Relaxed surfaces of Na5C4S2 (P-3m1)

Miller indices refer to the conventional cell with roughly a = 4.3 Å, c = 36.6 Å. A slab's termination, or an adsorbate's site, needn't be the most stable one. Unless it was free, the lattice is the bulk crystal's, which may come from another functional.

A (0001) slab (12 C, 15 Na and 6 S atoms), relaxed in r2SCAN with the first 22 atoms held:
33
Lattice="4.3195 0 0 -2.1598 3.7408 0 0 0 50.3677" pbc="T T F"
Na 0 0 12.851
Na 2.16 1.247 15.705
C 1.44 0 18.293
C 2.88 0 18.293
C -0.72 1.247 18.293
C 0.72 1.247 18.293
C -1.44 2.494 18.293
C 1.44 2.494 18.293
Na 0 2.494 21.358
S 2.16 1.247 22.342
Na 0 0 23.397
Na 2.16 1.247 25.233
S 0 0 26.276
Na 0 2.494 27.315
Na 0 0 29.157
S 0 2.494 30.197
Na 2.16 1.247 31.238
Na 0 2.494 33.078
S 2.16 1.247 34.118
Na 0 0 35.158
Na 2.16 1.247 37
S 0 0 38.04
C 1.44 0 7.392
C 2.88 0 7.392
C -0.72 1.247 7.392
C 0.72 1.247 7.392
C -1.44 2.494 7.392
C 1.44 2.494 7.392
Na 0 2.494 9.921
Na 0 2.494 39.083
Na 0 0 40.918
S 0 2.494 41.973
Na 2.16 1.247 42.954

A (0001) slab (12 C, 15 Na and 6 S atoms), relaxed in r2SCAN with the first 24 atoms held:
33
Lattice="4.3195 0 0 -2.1598 3.7408 0 0 0 50.5785" pbc="T T F"
C 1.44 0 12.851
C 2.88 0 12.851
C -0.72 1.247 12.851
C 0.72 1.247 12.851
C -1.44 2.494 12.851
C 1.44 2.494 12.851
Na 0 2.494 15.916
S 2.16 1.247 16.9
Na 0 0 17.956
Na 2.16 1.247 19.791
S 0 0 20.834
Na 0 2.494 21.874
Na 0 0 23.716
S 0 2.494 24.756
Na 2.16 1.247 25.796
Na 0 2.494 27.636
S 2.16 1.247 28.677
Na 0 0 29.717
Na 2.16 1.247 31.559
S 0 0 32.598
Na 0 2.494 33.641
Na 0 0 35.477
S 0 2.494 36.532
Na 2.16 1.247 37.516
Na 0 0 7.637
Na 2.16 1.247 10.362
C 1.44 0 40.56
C 2.88 0 40.56
C -0.72 1.247 40.56
C 0.72 1.247 40.56
C -1.44 2.494 40.56
C 1.44 2.494 40.56
Na 0 2.494 43.153
